Relaxed crystal structures

ZrNbN2 (R-3m), relaxed in r2SCAN:
{"group": "R-3m", "cell": {"a": 3.187, "c": 15.491}, "sites": [["Zr", "3a", 0, 0, 0], ["Nb", "3b", 0, 0, 0.5], ["N", "6c", 0, 0, 0.2494]]}

Zr3NbN4 (C2/m), relaxed in r2SCAN:
{"group": "C2/m", "cell": {"a": 10.606, "b": 3.209, "c": 5.604, "beta": 100.38}, "sites": [["Nb", "2a", 0, 0, 0], ["Zr", "2d", 0, 0.5, 0.5], ["Zr", "4i", 0.2567, 0, 0.7579], ["N", "4i", 0.1262, 0, 0.3809], ["N", "4i", 0.3748, 0, 0.1298]]}

ZrNb3N3 (Pm-3m), relaxed in PBEsol:
{"group": "Pm-3m", "cell": {"a": 4.392}, "sites": [["Zr", "1a", 0, 0, 0], ["Nb", "3c", 0, 0.5, 0.5], ["N", "3d", 0.5, 0, 0]]}

ZrTiN2 (I41/amd), relaxed in r2SCAN:
{"group": "I4_1/amd", "origin": 1, "cell": {"a": 4.443, "c": 8.814}, "sites": [["Zr", "4a", 0, 0, 0], ["Ti", "4b", 0, 0, 0.5], ["N", "8e", 0, 0, 0.2555]]}

Zr3TiN4 (I4/mmm), relaxed in r2SCAN:
{"group": "I4/mmm", "cell": {"a": 4.52, "c": 9.011}, "sites": [["Ti", "2a", 0, 0, 0], ["Zr", "2b", 0, 0, 0.5], ["Zr", "4d", 0, 0.5, 0.25], ["N", "4c", 0, 0.5, 0], ["N", "4e", 0, 0, 0.2456]]}

Zr3TiN4 (P-3m1), relaxed in r2SCAN:
{"group": "P-3m1", "cell": {"a": 3.152, "c": 10.614}, "sites": [["Ti", "1a", 0, 0, 0], ["Zr", "1b", 0, 0, 0.5], ["Zr", "2d", "1/3", "2/3", 0.2425], ["N", "2d", "1/3", "2/3", 0.8914], ["N", "2d", "1/3", "2/3", 0.6228]]}

Zr3TiN4 (C2/m), relaxed in r2SCAN:
{"group": "C2/m", "cell": {"a": 10.564, "b": 3.191, "c": 5.527, "beta": 100.01}, "sites": [["Ti", "2a", 0, 0, 0], ["Zr", "2d", 0, 0.5, 0.5], ["Zr", "4i", 0.2519, 0, 0.7551], ["N", "4i", 0.1231, 0, 0.3678], ["N", "4i", 0.3804, 0, 0.1205]]}
